Relaxed structures from a DFT study of Ir on Pd's site in free-standing monolayer PdS2 (pentagonal)

They can include metastable forms and reference structures, such as a clean host or a free molecule. Learned potentials proposed many of the starting structures, and made any amorphous part.

A slab (IrPd23S48, charge +1), relaxed in rev-vdW-DF2:
72
Lattice="16.3053 11.1023 0 -16.3053 11.1023 0 0 0 17" pbc="T T F"
S -1.221 1.229 7.726
S 2.783 4.066 7.713
S -1.175 6.809 7.701
S -2.812 4.012 7.754
S -6.586 6.78 7.848
S 4.323 6.812 7.789
S 9.732 6.796 7.847
S 13.54 9.549 7.847
S -2.75 9.575 7.765
S 2.719 9.587 7.804
S -6.562 12.339 7.806
S -1.137 12.348 7.798
S -8.163 15.121 7.813
S -2.741 15.119 7.828
S -8.17 9.561 7.866
S 8.127 9.569 7.865
S -11.992 12.275 7.914
S 9.713 12.34 7.881
S 4.305 12.354 7.901
S 8.112 15.109 7.901
S -1.142 17.896 7.895
S 2.708 15.125 7.952
S 4.31 17.884 8.022
Pd -0.63 3.406 8.314
S -13.565 9.615 8.276
Pd 4.882 3.383 8.442
Pd -3.308 6.177 8.429
Pd 2.14 6.18 8.367
Pd -0.588 8.95 8.394
Pd 7.576 6.176 8.487
Pd -6.005 8.946 8.474
Pd 10.281 8.95 8.527
Pd 4.861 8.955 8.499
Ir -14.169 11.724 8.492
Pd -8.7 11.728 8.524
Pd -3.293 11.728 8.452
Pd 2.136 11.724 8.502
Pd 12.972 11.72 8.471
Pd -6.009 14.498 8.473
Pd -0.589 14.493 8.503
Pd 10.277 14.502 8.528
Pd -3.304 17.272 8.511
Pd -0.61 20.065 8.549
Pd -8.725 6.168 8.572
Pd 7.565 11.72 8.551
Pd 4.86 14.498 8.609
Pd 2.132 17.268 8.629
S 1.532 2.73 8.71
Pd -11.403 8.94 8.678
S -0.037 5.563 8.974
S 1.564 8.321 9.049
S -0.039 0.071 9.074
S -3.863 2.784 9.131
S 5.413 5.551 9.101
S -3.84 8.339 9.101
S -5.442 11.109 9.12
S -0.033 11.094 9.103
S -9.269 13.898 9.147
S -3.856 13.879 9.136
S -5.447 5.565 9.154
S -9.222 8.335 9.244
S 7.013 8.329 9.173
S 5.409 11.1 9.206
S 10.835 11.109 9.193
S 1.553 13.862 9.199
S 7.022 13.873 9.238
S -0.051 16.637 9.208
S -5.46 16.652 9.153
S -3.869 19.43 9.184
S -10.814 11.118 9.264
S 5.446 16.64 9.299
S 1.49 19.384 9.277

A slab (IrPd23S48, net moment 1 μB), relaxed in rev-vdW-DF2:
72
Lattice="16.3053 11.1023 0 -16.3053 11.1023 0 0 0 17" pbc="T T F"
S -1.19 1.233 7.765
S -2.777 4.014 7.78
S 2.741 4.038 7.783
S -6.585 6.786 7.844
S -1.155 6.796 7.765
S 4.309 6.801 7.815
S 9.729 6.791 7.832
S -2.744 9.567 7.795
S 2.707 9.574 7.815
S 8.129 9.569 7.844
S 13.558 9.564 7.826
S -6.571 12.34 7.819
S -1.139 12.342 7.803
S -8.173 15.115 7.834
S -2.738 15.117 7.822
S -1.143 17.889 7.85
S -8.173 9.559 7.864
S -12.024 12.311 7.919
S 4.298 12.349 7.862
S 9.718 12.34 7.853
S 2.705 15.122 7.883
S 8.12 15.115 7.865
S 4.295 17.901 7.941
S -13.584 9.603 8.041
Pd -0.605 3.398 8.386
Pd 2.141 6.177 8.433
Pd -0.584 8.948 8.438
Pd 4.868 3.395 8.49
Pd -8.731 6.171 8.537
Pd -3.303 6.174 8.454
Pd 7.574 6.174 8.489
Pd -6.009 8.947 8.487
Pd 10.285 8.949 8.498
Pd 4.856 8.953 8.493
Ir -14.169 11.724 8.503
Pd -8.714 11.722 8.52
Pd -3.294 11.724 8.463
Pd 2.136 11.724 8.488
Pd 7.566 11.724 8.516
Pd 12.986 11.725 8.472
Pd -6.013 14.499 8.48
Pd -0.584 14.494 8.484
Pd 4.856 14.5 8.545
Pd 10.281 14.501 8.503
Pd -3.302 17.274 8.489
Pd -0.596 20.052 8.503
Pd -11.428 8.948 8.614
Pd 2.13 17.271 8.555
S 1.551 2.744 8.963
S -0.01 0.033 9.083
S -3.861 2.786 9.129
S -0.023 5.55 9.053
S -5.449 5.559 9.147
S 5.417 5.561 9.133
S -3.847 8.334 9.123
S 1.567 8.328 9.099
S -5.445 11.109 9.131
S -0.026 11.1 9.115
S -3.856 13.88 9.132
S -5.457 16.657 9.143
S -3.862 19.434 9.147
S -9.255 8.33 9.215
S 7.011 8.331 9.154
S -10.841 11.113 9.235
S 5.411 11.106 9.172
S 10.841 11.106 9.165
S -9.283 13.886 9.162
S 1.565 13.873 9.162
S 7.015 13.879 9.188
S -0.039 16.645 9.167
S 5.426 16.65 9.224
S 1.53 19.406 9.214

A slab (IrPd23S48, charge -1), relaxed in rev-vdW-DF2:
72
Lattice="16.3053 11.1023 0 -16.3053 11.1023 0 0 0 17" pbc="T T F"
S -1.167 1.234 7.776
S -2.756 4.023 7.785
S 2.711 4.02 7.841
S -6.584 6.795 7.844
S -1.135 6.788 7.832
S 4.302 6.795 7.849
S 9.731 6.785 7.842
S -2.738 9.562 7.846
S 2.694 9.564 7.846
S 8.13 9.567 7.84
S 13.576 9.576 7.817
S -1.141 12.336 7.842
S 4.29 12.344 7.843
S 9.722 12.337 7.834
S 2.698 15.121 7.845
S 8.125 15.12 7.826
S -1.149 17.878 7.842
S -13.591 9.615 7.886
S -8.177 9.557 7.878
S -12.053 12.346 7.92
S -6.575 12.344 7.851
S -8.18 15.109 7.877
S -2.736 15.115 7.855
S 4.278 17.92 7.875
Pd -0.586 3.388 8.433
Pd 4.857 3.406 8.532
Pd -8.735 6.172 8.506
Pd -3.298 6.173 8.478
Pd 2.144 6.173 8.494
Pd 7.575 6.175 8.511
Pd -6.012 8.949 8.51
Pd -0.58 8.945 8.498
Pd 10.287 8.948 8.49
Pd 4.851 8.955 8.501
Ir -14.17 11.725 8.503
Pd -8.724 11.717 8.531
Pd -3.295 11.72 8.502
Pd 2.136 11.724 8.499
Pd 7.567 11.728 8.493
Pd 12.995 11.732 8.466
Pd -6.016 14.5 8.516
Pd -0.579 14.494 8.504
Pd 4.853 14.503 8.495
Pd 10.283 14.499 8.477
Pd -3.303 17.273 8.5
Pd 2.128 17.275 8.511
Pd -0.585 20.041 8.48
Pd -11.446 8.958 8.564
S 1.556 2.733 9.122
S -3.858 2.791 9.112
S -0.009 5.53 9.121
S -5.451 5.551 9.138
S -16.288 11.103 9.087
S 10.846 11.107 9.147
S 7.011 13.888 9.144
S -3.854 19.443 9.132
S 5.421 5.569 9.17
S -9.275 8.321 9.203
S -3.854 8.327 9.159
S 1.572 8.327 9.155
S 7.008 8.335 9.153
S -10.865 11.11 9.224
S -5.45 11.108 9.16
S -0.019 11.103 9.153
S 5.413 11.114 9.157
S -9.303 13.871 9.191
S -3.859 13.878 9.163
S 1.579 13.882 9.154
S -5.459 16.662 9.167
S -0.028 16.652 9.16
S 5.409 16.66 9.159
S 1.563 19.427 9.169
